Relaxed point defects in LiSiSe2 (P2/c)

Each is one defect in a periodic cell, named by the atoms that it adds and removes. Nearby atoms may have rearranged, and its site needn't be the most stable one. Unless it was free, the lattice is the bulk crystal's, which may come from another functional.

One interstitial Se atom (Li16Se33Si16, charge +1, atomic moments summing to 0.6 μB), loosely relaxed in r2SCAN+rVV10:
65
Lattice="8.5663 -7.6378 -0.0876 -8.5663 -7.6378 0.0876 6.7037 0 -10.84" pbc="T T T"
Li 11.063 -11.015 -10.798
Se 4.658 -9.69 -10.805
Li 6.707 -3.855 -10.817
Se 4.697 -2.038 -10.786
Se 8.818 -9.557 -10.737
Se 0.106 -9.406 -10.66
Si 7.703 -7.547 -10.303
Si -1.035 -7.401 -10.182
Si 3.653 -13.235 -9.032
Si 4.098 -5.889 -8.711
Li 1.175 -5.562 -8.676
Se 5.713 -12.313 -8.631
Se 2.384 -11.524 -8.42
Se 2.647 -7.7 -8.282
Se 11.533 -7.645 -8.293
Li 4.478 -9.843 -8.199
Li 9.1 -5.578 -8.175
Se 3.086 -3.958 -8.244
Li 5.083 -2.11 -8.133
Se 7.4 -7.828 -8.01
Se 7.067 -4.018 -7.981
Se -1.25 -7.958 -7.91
Si 6.084 -5.973 -7.552
Si -1.833 -5.942 -7.006
Se -0.162 -4.463 -6.955
Si 2.357 -7.547 -5.971
Si 11.008 -7.378 -6.025
Se 5.205 -9.829 -5.681
Se 1.114 -9.471 -5.556
Se 9.879 -9.381 -5.609
Se 5.394 -2.015 -5.465
Se 1.306 -13.234 -5.356
Li -1.018 -11.288 -5.436
Li 7.538 -10.466 -5.427
Li 3.458 -3.8 -5.351
Li 3.2 -11.451 -5.328
Se 5.616 -5.96 -5.292
Se 1.568 -5.668 -5.108
Si 4.381 -7.902 -4.958
Se -2.889 -5.848 -4.996
Si -4.144 -7.775 -4.734
Si 0.631 -9.439 -3.283
Si 0.659 -1.688 -3.269
Se -0.443 -3.602 -2.967
Se -0.472 -11.351 -2.939
Se 7.948 -7.446 -2.9
Se -0.599 -7.538 -2.792
Li 1.619 -13.188 -2.742
Li 5.878 -9.957 -2.66
Li -2.668 -9.908 -2.677
Se 3.967 -7.688 -2.688
Se 3.726 -11.43 -2.516
Se -4.599 -7.517 -2.461
Li 1.566 -5.466 -2.539
Se 3.68 -3.656 -2.491
Si 2.641 -9.515 -2.17
Si 2.632 -1.719 -2.135
Si 7.366 -7.702 -0.636
Si -1.033 -7.804 -0.526
Se 5.845 -5.945 -0.546
Li -0.126 -11.519 -0.303
Se 1.918 -13.241 -0.115
Se -2.212 -5.837 -0.141
Se 2.025 -5.704 -0.059
Li -4.351 -10.815 0.037

One interstitial Se atom (Li16Se33Si16, charge -1, atomic moments summing to 0.7 μB), loosely relaxed in r2SCAN+rVV10:
65
Lattice="8.5663 -7.6378 -0.0876 -8.5663 -7.6378 0.0876 6.7037 0 -10.84" pbc="T T T"
Se 7.75 -10.033 -10.76
Se 4.414 -9.564 -10.789
Se 4.715 -2.121 -10.784
Li 10.454 -11.223 -10.681
Se 10.134 -8.598 -10.728
Se 0.331 -9.489 -10.562
Si 7.706 -7.689 -10.327
Si -0.894 -7.539 -10.165
Si 4.007 -5.833 -8.73
Si 4.043 -13.514 -8.598
Se 2.884 -11.639 -8.322
Se 2.643 -7.682 -8.287
Li 5.088 -9.913 -8.219
Se 2.949 -3.924 -8.228
Se 11.487 -7.811 -8.102
Li 0.785 -5.435 -8.055
Li 9.22 -5.445 -8.124
Li 5.023 -2.144 -8.116
Se 7.4 -7.727 -8.006
Se 7.108 -3.897 -8.037
Se 7.162 -11.661 -7.863
Se -1.292 -7.827 -7.881
Si 6.078 -5.849 -7.649
Si 6.066 -13.535 -7.482
Si 2.361 -7.45 -5.992
Si 10.925 -7.47 -5.886
Se 5.379 -9.677 -5.581
Se 9.73 -9.452 -5.565
Li -0.961 -10.883 -5.509
Se 1.262 -9.426 -5.413
Se 5.637 -5.8 -5.396
Li 3.331 -3.844 -5.408
Se 5.323 -2.025 -5.425
Se 1.301 -13.248 -5.327
Li 3.322 -11.379 -5.28
Se 1.333 -5.617 -5.311
Li -0.892 -3.906 -5.311
Se -3.019 -5.829 -5.13
Si 4.434 -7.753 -5.04
Si -4.193 -7.786 -4.659
Si 0.678 -1.774 -3.218
Si 0.76 -9.343 -3.081
Se -0.392 -11.288 -3.012
Se 7.958 -7.524 -2.874
Li 5.923 -9.881 -2.832
Se -0.642 -7.53 -2.768
Se 4.087 -7.457 -2.817
Se -0.414 -3.68 -2.837
Li 1.667 -13.05 -2.691
Li 1.681 -5.52 -2.702
Li -2.594 -9.859 -2.609
Se 3.748 -11.289 -2.488
Se 3.758 -3.694 -2.529
Se -4.604 -7.523 -2.396
Si 2.689 -1.789 -2.065
Si 2.828 -9.292 -2.001
Si 7.541 -7.883 -0.608
Li -0.68 -11.713 -0.464
Si -1.105 -7.736 -0.473
Se 6.225 -5.984 -0.151
Se -2.335 -5.77 -0.157
Se 1.758 -5.636 -0.128
Li 3.972 -4.36 -0.055
Se 1.87 -13.28 -0.046
Li -0.097 -3.894 -0.007

One interstitial Se atom (Li16Se33Si16, charge -3, atomic moments summing to 0.6 μB), loosely relaxed in r2SCAN+rVV10:
65
Lattice="8.5663 -7.6378 -0.0876 -8.5663 -7.6378 0.0876 6.7037 0 -10.84" pbc="T T T"
Se 8.84 -9.622 -10.851
Se 4.639 -13.413 -10.783
Li 6.64 -3.837 -10.822
Se 4.692 -2.002 -10.812
Li 6.656 -11.442 -10.75
Se 0.392 -9.365 -10.7
Si -0.776 -7.436 -10.222
Si 8.006 -7.509 -9.995
Se 2.349 -10.828 -8.889
Si 4.015 -5.693 -8.679
Si 4.464 -14.441 -8.578
Se 10.305 -7.929 -8.604
Li 9.333 -5.03 -8.426
Se 2.851 -7.635 -8.257
Se 2.864 -3.818 -8.326
Li 4.742 -9.724 -8.227
Li 4.924 -1.983 -8.192
Li 0.73 -5.294 -8.142
Se 7.173 -11.458 -7.971
Se 7.081 -3.852 -7.978
Se 7.01 -7.72 -7.863
Se -0.718 -7.628 -7.927
Si 6.307 -13.514 -7.575
Se 3.336 -12.749 -7.459
Si 5.967 -5.729 -7.508
Si 10.825 -7.071 -6.484
Si 2.36 -7.416 -5.988
Li 7.769 -11.06 -5.553
Se 1.211 -9.42 -5.588
Se 9.722 -9.36 -5.61
Se 5.241 -1.971 -5.611
Se 5.356 -9.599 -5.48
Li -0.79 -11.484 -5.449
Se 1.334 -5.564 -5.372
Li 3.205 -3.628 -5.419
Se 1.024 -13.29 -5.166
Li 3.575 -11.55 -5.184
Se -2.692 -5.992 -5.167
Se 5.471 -5.694 -5.231
Si -4.327 -7.677 -5.071
Si 4.362 -7.72 -4.871
Si 0.698 -9.358 -3.33
Si 0.682 -1.755 -3.324
Se -0.47 -11.206 -2.918
Se -0.421 -3.658 -2.864
Li 6.006 -9.81 -2.758
Se 7.981 -7.508 -2.845
Li 1.725 -13.234 -2.715
Li -2.637 -9.695 -2.658
Se -4.649 -7.471 -2.701
Se -0.401 -7.424 -2.694
Li 1.601 -5.458 -2.741
Se 3.84 -11.345 -2.601
Se 3.975 -7.529 -2.576
Se 3.762 -3.624 -2.612
Si 2.7 -9.453 -2.221
Si 2.68 -1.703 -2.197
Si 7.582 -7.739 -0.581
Si -0.724 -7.765 -0.368
Li 4.244 -4.538 -0.254
Se 2.018 -13.181 -0.157
Se -2.047 -5.777 -0.067
Se 1.956 -5.581 -0.102
Li 4.252 -11.285 -0.044
Se -1.967 -9.546 -0.001

Li in place of one Si atom (Li17Se32Si15, charge +1), relaxed in r2SCAN+rVV10:
64
Lattice="8.5663 -7.6378 -0.0876 -8.5663 -7.6378 0.0876 6.7037 0 -10.84" pbc="T T T"
Li 2.392 -11.246 -10.787
Se 4.672 -9.68 -10.766
Li 6.916 -3.732 -10.779
Se 0.375 -9.305 -10.65
Li 11.095 -10.883 -10.632
Se 4.809 -2.007 -10.645
Si 7.687 -7.426 -10.368
Si -0.816 -7.334 -10.255
Si 3.964 -13.549 -8.766
Si 4.129 -5.858 -8.601
Se 11.251 -7.793 -8.359
Se 2.898 -11.628 -8.316
Li 9.312 -5.492 -8.264
Li 4.938 -9.852 -8.226
Se 2.985 -3.976 -8.197
Se 7.382 -7.686 -8.08
Se 7.295 -3.836 -8.111
Se -1.145 -7.603 -7.97
Li 0.659 -5.192 -8.024
Li 5.144 -2.236 -8.041
Se 6.976 -11.463 -7.765
Se 3.18 -7.829 -7.68
Si 5.985 -13.474 -7.629
Si 6.185 -5.712 -7.595
Si 10.8 -7.581 -6.077
Li 3.18 -11.727 -5.748
Se 9.547 -9.512 -5.669
Se 1.039 -9.369 -5.572
Si 2.301 -7.429 -5.544
Li 7.531 -4.023 -5.508
Li 3.491 -3.933 -5.46
Se 5.381 -2.07 -5.482
Se 1.235 -13.344 -5.365
Se 5.634 -5.679 -5.429
Se 1.267 -5.499 -5.425
Se -3.195 -5.93 -5.317
Li -1.213 -4.203 -5.043
Si -4.294 -7.9 -4.86
Se 5.118 -10.263 -4.779
Li 5.789 -7.875 -4.472
Se 3.46 -7.361 -3.399
Si 0.465 -9.449 -3.349
Si 0.688 -1.832 -3.297
Se -0.488 -11.397 -2.899
Se 7.913 -7.587 -2.901
Li 1.563 -13.296 -2.781
Se 3.896 -11.041 -2.844
Se -0.781 -7.551 -2.846
Li 1.709 -5.399 -2.79
Li -2.628 -9.877 -2.701
Se -0.285 -3.754 -2.7
Se -4.655 -7.467 -2.592
Se 3.764 -3.637 -2.543
Li 6.283 -10.042 -2.371
Si 2.522 -9.2 -2.382
Si 2.697 -1.717 -2.168
Si 7.556 -7.738 -0.592
Si -1.081 -7.779 -0.545
Se 6.208 -5.883 -0.305
Li -0.117 -11.443 -0.209
Se 2.094 -5.648 -0.177
Se 1.996 -13.065 -0.12
Se 2.225 -9.387 -0.105
Se -2.401 -5.93 -0.072

Li in place of one Si atom (Li17Se32Si15, charge -1), relaxed in r2SCAN+rVV10:
64
Lattice="8.5663 -7.6378 -0.0876 -8.5663 -7.6378 0.0876 6.7037 0 -10.84" pbc="T T T"
Li 10.889 -11.362 -10.809
Li 6.675 -3.889 -10.782
Se 8.715 -9.578 -10.708
Se 0.287 -9.468 -10.663
Se 4.724 -2.04 -10.72
Si 7.672 -7.529 -10.283
Si -0.866 -7.471 -10.197
Si 4.004 -13.488 -8.683
Si 4.03 -5.862 -8.692
Se 11.298 -7.758 -8.386
Se 2.652 -7.721 -8.396
Se 2.877 -11.594 -8.347
Li 4.895 -9.758 -8.283
Li 9.238 -5.4 -8.21
Se 2.93 -3.952 -8.247
Se 7.114 -3.861 -8.17
Li 5.044 -2.162 -8.075
Se 7.304 -7.683 -8.001
Se 7.099 -11.566 -7.942
Se -1.282 -7.735 -7.907
Li 0.834 -5.535 -7.834
Si 6.012 -13.472 -7.527
Si 6.051 -5.74 -7.53
Si 2.713 -7.946 -6.07
Si 10.87 -7.478 -6.108
Li 7.175 -10.548 -5.651
Se 9.72 -9.474 -5.682
Se 4.614 -9.198 -5.74
Se 1.064 -9.548 -5.594
Li 7.562 -3.797 -5.56
Se 5.371 -1.946 -5.462
Se 1.257 -13.284 -5.403
Li 3.193 -11.447 -5.417
Li 3.581 -3.984 -5.443
Se 5.744 -5.507 -5.343
Se 1.919 -6.049 -5.223
Se -3.054 -5.772 -5.185
Si -4.256 -7.741 -4.816
Li 5.571 -7.58 -4.185
Si 0.73 -9.387 -3.304
Si 0.597 -1.798 -3.341
Se -0.674 -3.607 -3.179
Se -0.364 -11.297 -2.892
Se 7.995 -7.466 -2.905
Se -0.553 -7.483 -2.837
Li 1.666 -13.116 -2.719
Li -2.6 -9.94 -2.71
Li 2.161 -5.974 -2.662
Se 3.726 -3.689 -2.593
Se 3.721 -11.387 -2.544
Se -4.731 -7.507 -2.542
Li 5.789 -9.932 -2.395
Se 4.133 -7.684 -2.203
Si 2.612 -1.8 -2.179
Si 2.74 -9.397 -2.117
Si -1.032 -7.783 -0.575
Si 7.548 -7.794 -0.619
Se 6.431 -5.78 -0.183
Se 2.003 -13.255 -0.053
Li -0.041 -11.416 -0.082
Se -2.202 -5.792 -0.138
Se 1.955 -5.656 -0.094
Li 4.155 -4.106 -0.104
Se -2.095 -9.644 -0.039

Li in place of one Si atom (Li17Se32Si15, charge -3), relaxed in r2SCAN+rVV10:
64
Lattice="8.5663 -7.6378 -0.0876 -8.5663 -7.6378 0.0876 6.7037 0 -10.84" pbc="T T T"
Li 10.886 -11.531 -10.872
Se 4.663 -1.995 -10.784
Se 0.327 -9.582 -10.717
Se 8.865 -9.466 -10.716
Li 6.697 -11.662 -10.48
Si 7.666 -7.512 -10.281
Si -0.804 -7.584 -10.155
Si 4.012 -5.848 -8.699
Si 4.285 -13.501 -8.491
Se 2.985 -11.567 -8.326
Se 2.791 -7.771 -8.262
Se 11.123 -7.674 -8.342
Se 2.942 -3.938 -8.303
Li 9.467 -5.406 -8.164
Li 0.559 -5.282 -8.2
Li 5.22 -1.883 -8.165
Li 5.119 -9.965 -8.141
Se 7.172 -11.423 -8.027
Se -1.035 -7.974 -7.994
Se 7.208 -7.795 -8.02
Se 7.136 -3.963 -8.001
Si 6.033 -5.853 -7.588
Li -2.163 -5.973 -7.158
Si 10.896 -7.459 -6.084
Si 2.325 -7.466 -6.003
Se 9.698 -9.437 -5.652
Li 3.415 -11.61 -5.571
Li 7.526 -11.515 -5.596
Se 5.372 -9.611 -5.459
Se 1.182 -9.453 -5.528
Li 3.335 -3.738 -5.477
Se 5.358 -1.908 -5.511
Li -0.949 -11.337 -5.428
Se 1.306 -5.61 -5.395
Se 1.277 -13.25 -5.329
Se 5.518 -5.778 -5.317
Si 4.332 -7.764 -4.889
Se -3.142 -5.669 -4.902
Si -4.195 -7.632 -4.798
Si 0.654 -9.386 -3.276
Si 0.656 -1.791 -3.313
Se -0.453 -11.281 -2.911
Se 7.975 -7.53 -2.904
Se -0.45 -3.697 -2.929
Se -0.611 -7.482 -2.838
Li 1.626 -5.512 -2.75
Li 1.646 -13.128 -2.714
Li -2.68 -9.854 -2.726
Li 5.95 -9.878 -2.748
Se 3.913 -7.474 -2.606
Se 3.744 -3.773 -2.646
Se 3.731 -11.279 -2.547
Se -4.657 -7.608 -2.499
Si 2.668 -1.859 -2.198
Si 2.653 -9.38 -2.125
Si -1.043 -7.808 -0.563
Si 7.591 -7.763 -0.602
Se 6.424 -5.818 -0.19
Se 2.054 -13.349 -0.11
Se -2.195 -5.801 -0.135
Se 1.965 -5.648 -0.081
Li 4.272 -3.994 -0.063
Se -2.082 -9.655 0.001
Li -0.024 -3.778 -0.022

Li in place of one Si atom (Li17Se32Si15, charge -2, atomic moments summing to 0.6 μB), loosely relaxed in r2SCAN+rVV10:
64
Lattice="8.5663 -7.6378 -0.0876 -8.5663 -7.6378 0.0876 6.7037 0 -10.84" pbc="T T T"
Se 4.769 -13.413 -10.802
Li 6.709 -11.551 -10.718
Se 0.411 -9.561 -10.673
Se 8.94 -9.442 -10.684
Li 6.69 -3.727 -10.731
Si 7.695 -7.511 -10.3
Si -0.793 -7.615 -10.176
Si 4.02 -5.844 -8.696
Li 0.608 -5.215 -8.351
Se 2.918 -3.935 -8.352
Se 3.124 -11.551 -8.28
Se 2.773 -7.762 -8.283
Se 11.404 -7.625 -8.273
Si 4.79 -13.184 -8.209
Li 5.005 -9.758 -8.19
Li 4.963 -1.77 -8.188
Li 9.594 -5.407 -8.116
Se 6.818 -11.731 -8.047
Se -1.264 -7.987 -8.04
Se 7.217 -7.818 -8.044
Se 7.131 -3.99 -7.989
Si 6.037 -5.87 -7.561
Li -1.201 -6.161 -6.426
Si 10.846 -7.504 -6.11
Si 2.285 -7.477 -6.032
Se 9.682 -9.513 -5.652
Li 3.201 -11.558 -5.597
Li 7.359 -10.967 -5.627
Li -1.071 -11.043 -5.459
Se 5.215 -9.618 -5.499
Se 1.159 -9.467 -5.543
Se 1.183 -5.633 -5.487
Li 3.292 -3.734 -5.47
Se 5.299 -1.96 -5.518
Se 5.224 -13.366 -5.388
Se 1.178 -13.32 -5.371
Se 5.524 -5.776 -5.293
Si 4.296 -7.714 -4.901
Si -4.3 -7.718 -4.794
Si 0.653 -9.387 -3.275
Si 0.643 -1.811 -3.299
Se -0.503 -3.708 -2.98
Se -0.465 -11.279 -2.936
Se 7.964 -7.538 -2.928
Li 1.586 -13.142 -2.76
Se -0.588 -7.465 -2.849
Li -2.725 -9.9 -2.688
Li 5.936 -9.858 -2.684
Li 1.553 -5.484 -2.745
Se 3.714 -11.3 -2.585
Se 3.892 -7.476 -2.617
Se 3.714 -3.812 -2.633
Se -4.617 -7.62 -2.49
Si 2.675 -1.879 -2.169
Si 2.657 -9.399 -2.116
Si -1.02 -7.799 -0.572
Si 7.619 -7.768 -0.617
Se 2.047 -13.349 -0.122
Se -2.136 -5.776 -0.124
Se 1.953 -5.615 -0.069
Se -2.072 -9.636 -0.022
Li 4.363 -4.567 -0.047
Li -4.353 -4.207 -0.049
Se -2.054 -1.981 0.012

Li in place of one Se atom (Li17Se31Si16, charge +1), relaxed in r2SCAN+rVV10:
64
Lattice="8.5663 -7.6378 -0.0876 -8.5663 -7.6378 0.0876 6.7037 0 -10.84" pbc="T T T"
Se 8.653 -13.109 -10.818
Li 2.351 -11.292 -10.752
Se 8.864 -9.457 -10.786
Li 6.696 -3.795 -10.691
Se 4.684 -1.948 -10.697
Se 0.25 -9.393 -10.612
Si 7.687 -7.484 -10.354
Si -0.877 -7.376 -10.161
Si 3.982 -13.437 -8.699
Si 4.028 -5.828 -8.735
Li 4.969 -9.703 -8.414
Se 11.26 -7.694 -8.362
Se 2.939 -3.914 -8.352
Se 2.851 -7.771 -8.259
Se 2.943 -11.503 -8.235
Li 9.313 -5.332 -8.187
Se 7.238 -7.759 -8.068
Li 5.01 -2.121 -8.077
Li 0.729 -5.236 -7.969
Se 7.123 -3.902 -7.95
Se -1.251 -7.629 -7.865
Se 7.045 -11.464 -7.601
Si 6.03 -5.818 -7.596
Si 5.96 -13.427 -7.505
Si 10.804 -7.495 -6.088
Si 2.622 -7.6 -5.925
Se 9.594 -9.44 -5.672
Se 1.172 -9.419 -5.615
Li 3.066 -11.539 -5.464
Se 5.366 -1.952 -5.463
Li 6.789 -9.963 -5.425
Se 5.523 -5.855 -5.351
Se 1.639 -5.666 -5.353
Li 7.611 -4.193 -5.429
Li 3.488 -3.835 -5.425
Se 5.314 -13.411 -5.271
Se 1.22 -13.291 -5.343
Si 4.705 -8.088 -4.931
Li -0.745 -5.317 -4.905
Si -4.342 -7.808 -4.772
Si 0.681 -9.369 -3.361
Si 0.559 -1.722 -3.313
Se -0.76 -3.516 -3.083
Se -0.392 -11.28 -2.917
Se -0.601 -7.468 -2.9
Se 7.942 -7.424 -2.858
Li 1.705 -13.094 -2.683
Se 3.788 -11.226 -2.735
Li -2.653 -9.931 -2.743
Se 4.016 -7.512 -2.671
Li 1.865 -5.641 -2.719
Se -4.757 -7.487 -2.503
Se 3.673 -3.647 -2.534
Li 5.836 -9.629 -2.422
Si 2.686 -9.339 -2.212
Si 2.563 -1.756 -2.138
Si -1.038 -7.729 -0.622
Si 7.532 -7.712 -0.574
Li -0.071 -11.364 -0.249
Se -2.183 -5.749 -0.173
Se 6.321 -5.739 -0.207
Se -2.074 -9.608 -0.09
Se 2.014 -5.612 -0.075
Li -4.335 -3.962 -0.065

Li in place of one Se atom (Li17Se31Si16, charge +3), loosely relaxed in r2SCAN+rVV10:
64
Lattice="8.5663 -7.6378 -0.0876 -8.5663 -7.6378 0.0876 6.7037 0 -10.84" pbc="T T T"
Se 8.872 -9.481 -10.797
Se 8.69 -5.583 -10.773
Se 4.673 -1.977 -10.686
Se 0.305 -9.427 -10.609
Li 6.68 -3.777 -10.597
Si 7.697 -7.51 -10.339
Si -0.82 -7.409 -10.188
Si 4.005 -13.471 -8.695
Si 3.983 -5.844 -8.679
Li 5.03 -9.809 -8.49
Se 2.81 -7.854 -8.39
Se 11.27 -7.708 -8.359
Li 0.557 -5.163 -8.411
Se 2.834 -3.971 -8.314
Se 2.98 -11.524 -8.243
Se 7.189 -7.828 -8.081
Li 9.299 -5.271 -8.119
Li 4.901 -2.142 -8.106
Se -1.112 -7.56 -7.868
Se 7.034 -3.942 -7.898
Se 7.051 -11.454 -7.774
Si 6.01 -5.891 -7.563
Si 6.002 -13.429 -7.534
Si 2.416 -7.819 -6.164
Si 10.84 -7.433 -6.093
Li 7.277 -10.254 -5.574
Se 1.021 -9.521 -5.644
Se 9.736 -9.45 -5.644
Li 3.023 -11.636 -5.53
Se 9.681 -5.67 -5.47
Li 3.348 -3.428 -5.462
Se 5.381 -1.868 -5.546
Li 7.197 -3.792 -5.353
Se 5.415 -13.344 -5.281
Se 5.899 -6.19 -5.238
Se 1.963 -5.736 -5.213
Si -4.292 -7.715 -4.778
Si 3.903 -7.065 -4.652
Li -0.619 -5.574 -4.73
Si 0.653 -9.371 -3.346
Si 0.653 -1.73 -3.281
Se -0.611 -3.586 -3.089
Se -0.406 -11.28 -2.921
Se -0.616 -7.474 -2.886
Li 1.671 -13.128 -2.787
Se 3.824 -11.169 -2.823
Se 7.97 -7.492 -2.828
Li -2.663 -9.856 -2.738
Se 3.709 -3.665 -2.602
Se -4.678 -7.477 -2.504
Li 5.945 -9.749 -2.386
Se 4.007 -7.444 -2.423
Li 1.682 -5.408 -2.438
Si 2.671 -9.356 -2.215
Si 2.651 -1.754 -2.124
Si -1.037 -7.734 -0.587
Si 7.566 -7.758 -0.544
Se 1.965 -13.158 -0.15
Li -0.075 -11.382 -0.221
Se 6.392 -5.756 -0.192
Se -2.106 -9.601 -0.119
Se -2.141 -5.733 -0.093
Li -4.327 -4.06 -0.127
Li 4.221 -3.865 -0.046

Li in place of one Se atom (Li17Se31Si16, charge -1), relaxed in r2SCAN+rVV10:
64
Lattice="8.5663 -7.6378 -0.0876 -8.5663 -7.6378 0.0876 6.7037 0 -10.84" pbc="T T T"
Se 4.707 -9.658 -10.799
Se 9.001 -9.625 -10.847
Se 8.71 -5.792 -10.828
Se 0.31 -9.442 -10.672
Li 6.727 -3.99 -10.622
Si -0.869 -7.469 -10.261
Si 7.887 -7.723 -9.831
Si 4.021 -13.489 -8.754
Si 4.207 -5.844 -8.603
Se 11.38 -7.774 -8.36
Se 2.884 -11.611 -8.332
Se 2.714 -7.671 -8.263
Li 9.132 -5.206 -8.289
Se 3.005 -3.947 -8.315
Li 4.698 -9.776 -8.238
Li 4.994 -2.143 -8.15
Li 0.826 -5.376 -8.144
Se 7.128 -11.556 -7.978
Se -1.285 -7.735 -7.978
Se 7.013 -3.874 -7.951
Si 6.033 -13.469 -7.619
Si 6.237 -6.012 -7.422
Li 7.507 -8.269 -7.161
Si 10.918 -7.437 -6.102
Si 2.327 -7.463 -5.989
Se 5.527 -9.382 -5.725
Se 9.636 -9.37 -5.732
Se 1.128 -9.424 -5.597
Li 3.286 -3.83 -5.572
Li 3.328 -11.433 -5.507
Li 7.534 -3.82 -5.471
Se 5.354 -1.965 -5.483
Se 1.277 -13.241 -5.435
Li -0.88 -4.189 -5.369
Se -3.073 -5.76 -5.264
Se 1.306 -5.609 -5.334
Se 5.311 -5.562 -5.225
Si 4.373 -7.636 -4.914
Si -4.221 -7.756 -4.789
Si 0.719 -9.385 -3.307
Si 0.632 -1.732 -3.335
Se 7.953 -7.464 -2.954
Se -0.382 -11.294 -2.912
Se -0.443 -3.635 -2.927
Li 1.714 -13.089 -2.763
Se 3.859 -11.363 -2.777
Li 5.972 -9.794 -2.785
Se -0.457 -7.494 -2.672
Li -2.605 -9.87 -2.574
Se 4.022 -7.583 -2.618
Li 1.631 -5.539 -2.622
Se 3.712 -3.665 -2.575
Se -4.621 -7.481 -2.514
Si 2.75 -9.488 -2.238
Si 2.657 -1.746 -2.182
Si 7.535 -7.779 -0.674
Si -0.764 -7.839 -0.333
Se 6.381 -5.776 -0.264
Se 2.013 -13.243 -0.101
Li 0.054 -11.369 -0.065
Se -2.05 -5.863 -0.051
Li 4.015 -4.186 -0.073
Li -4.262 -3.836 -0.023
Se -2.023 -2.012 0.007

Li in place of one Se atom (Li17Se31Si16, charge -3), relaxed in r2SCAN+rVV10:
64
Lattice="8.5663 -7.6378 -0.0876 -8.5663 -7.6378 0.0876 6.7037 0 -10.84" pbc="T T T"
Se 9.006 -9.598 -10.862
Li 6.761 -11.386 -10.83
Se 4.745 -9.61 -10.795
Li 6.827 -3.904 -10.526
Se 0.401 -9.387 -10.428
Si -0.856 -7.455 -10.146
Si 7.917 -7.635 -9.925
Si 3.968 -13.515 -8.752
Si 4.289 -5.869 -8.641
Se 11.394 -7.682 -8.447
Se 3.069 -3.996 -8.408
Se 2.849 -11.586 -8.313
Li 4.648 -9.779 -8.224
Se 2.795 -7.685 -8.247
Li 9.305 -5.51 -8.215
Li 4.858 -1.97 -8.164
Li 0.795 -5.273 -8.108
Se 7.034 -11.597 -7.967
Se -1.319 -7.712 -7.881
Se 7.14 -3.944 -7.886
Si 5.919 -13.487 -7.563
Si 6.283 -6.046 -7.405
Li 7.544 -8.266 -7.293
Se 9.563 -9.65 -6.69
Si 2.343 -7.473 -5.982
Li 3.122 -3.765 -5.789
Se 5.549 -9.358 -5.746
Li 3.143 -11.761 -5.604
Li 7.837 -11.087 -5.598
Se 1.129 -9.437 -5.619
Se 9.673 -5.877 -5.485
Se 5.234 -2.027 -5.52
Se 1.246 -5.64 -5.396
Li 7.564 -4.256 -5.362
Se 5.25 -13.515 -5.33
Si 10.316 -8.051 -5.32
Se 5.206 -5.528 -5.261
Si 4.388 -7.641 -4.905
Si -4.49 -7.898 -4.793
Si 0.723 -9.343 -3.343
Si 0.845 -1.373 -3.238
Se -0.249 -3.352 -3.077
Se -0.408 -11.214 -2.88
Se 3.824 -11.362 -2.797
Li 6.028 -9.799 -2.799
Se 7.958 -7.279 -2.813
Li 1.57 -13.013 -2.734
Se -0.444 -7.445 -2.742
Li 1.586 -5.306 -2.713
Li -2.669 -9.762 -2.63
Se 4.092 -7.602 -2.605
Se 3.703 -3.589 -2.466
Se -4.422 -7.528 -2.44
Si 2.752 -9.467 -2.254
Si 2.729 -1.643 -1.932
Si 7.558 -7.712 -0.599
Si -0.722 -7.811 -0.405
Li 4.336 -11.434 -0.156
Se -2.056 -13.292 -0.149
Se 2.043 -13.245 -0.054
Se -1.978 -5.838 -0.086
Se 2.009 -5.727 -0.117
Li 4.123 -4.374 -0.072
Se -1.936 -2.018 -0.032

Li in place of one Se atom (Li17Se31Si16, charge +2, atomic moments summing to 0.5 μB), relaxed in r2SCAN+rVV10:
64
Lattice="8.5663 -7.6378 -0.0876 -8.5663 -7.6378 0.0876 6.7037 0 -10.84" pbc="T T T"
Se 8.957 -9.448 -10.846
Se 4.704 -1.947 -10.687
Se 0.34 -9.399 -10.593
Li 6.675 -3.78 -10.582
Si 7.737 -7.512 -10.438
Si -0.798 -7.394 -10.151
Si 3.985 -13.474 -8.712
Si 4.052 -5.856 -8.638
Li 4.871 -9.784 -8.447
Se 11.276 -7.731 -8.371
Se 2.899 -11.559 -8.28
Se 2.96 -3.941 -8.32
Se 2.835 -7.789 -8.23
Se 7.33 -7.831 -8.193
Li 9.28 -5.358 -8.183
Li 0.616 -5.129 -8.135
Li 4.968 -2.131 -8.089
Se 6.922 -11.404 -7.909
Se -1.18 -7.598 -7.857
Se 7.099 -3.949 -7.895
Si 5.988 -13.423 -7.574
Si 6.126 -5.938 -7.592
Si 10.846 -7.451 -6.105
Si 2.314 -7.452 -6.001
Li 7.321 -10.389 -5.641
Se 1.166 -9.43 -5.631
Se 9.717 -9.445 -5.637
Li 3.047 -11.584 -5.531
Se 1.228 -5.545 -5.496
Se 5.353 -1.961 -5.507
Se 1.18 -13.298 -5.373
Se 6.24 -6.597 -5.359
Li 3.206 -3.624 -5.394
Se 5.34 -13.359 -5.334
Li 7.282 -4.012 -5.338
Si -4.298 -7.777 -4.797
Si 4.06 -6.725 -4.681
Li -0.91 -5.63 -4.388
Si 0.685 -9.4 -3.372
Si 0.643 -1.703 -3.275
Se -0.709 -3.483 -3.051
Se -0.352 -11.31 -2.896
Se -0.684 -7.58 -2.884
Se 3.861 -11.169 -2.828
Se 8.058 -7.416 -2.79
Li 1.733 -13.109 -2.718
Li -2.62 -9.891 -2.724
Li 1.687 -5.391 -2.684
Se 3.706 -3.653 -2.607
Se -4.69 -7.472 -2.523
Se 4.003 -7.405 -2.483
Li 5.888 -9.614 -2.395
Si 2.711 -9.333 -2.268
Si 2.645 -1.748 -2.114
Si -1.038 -7.782 -0.586
Si 7.605 -7.731 -0.529
Se 6.399 -5.749 -0.203
Li -0.049 -11.376 -0.086
Se -2.13 -9.623 -0.086
Se -2.113 -5.769 -0.07
Se 1.93 -5.55 -0.085
Li -4.287 -4.104 -0.126
Li 4.16 -4.002 -0.074
Se 2.006 -13.131 -0.038
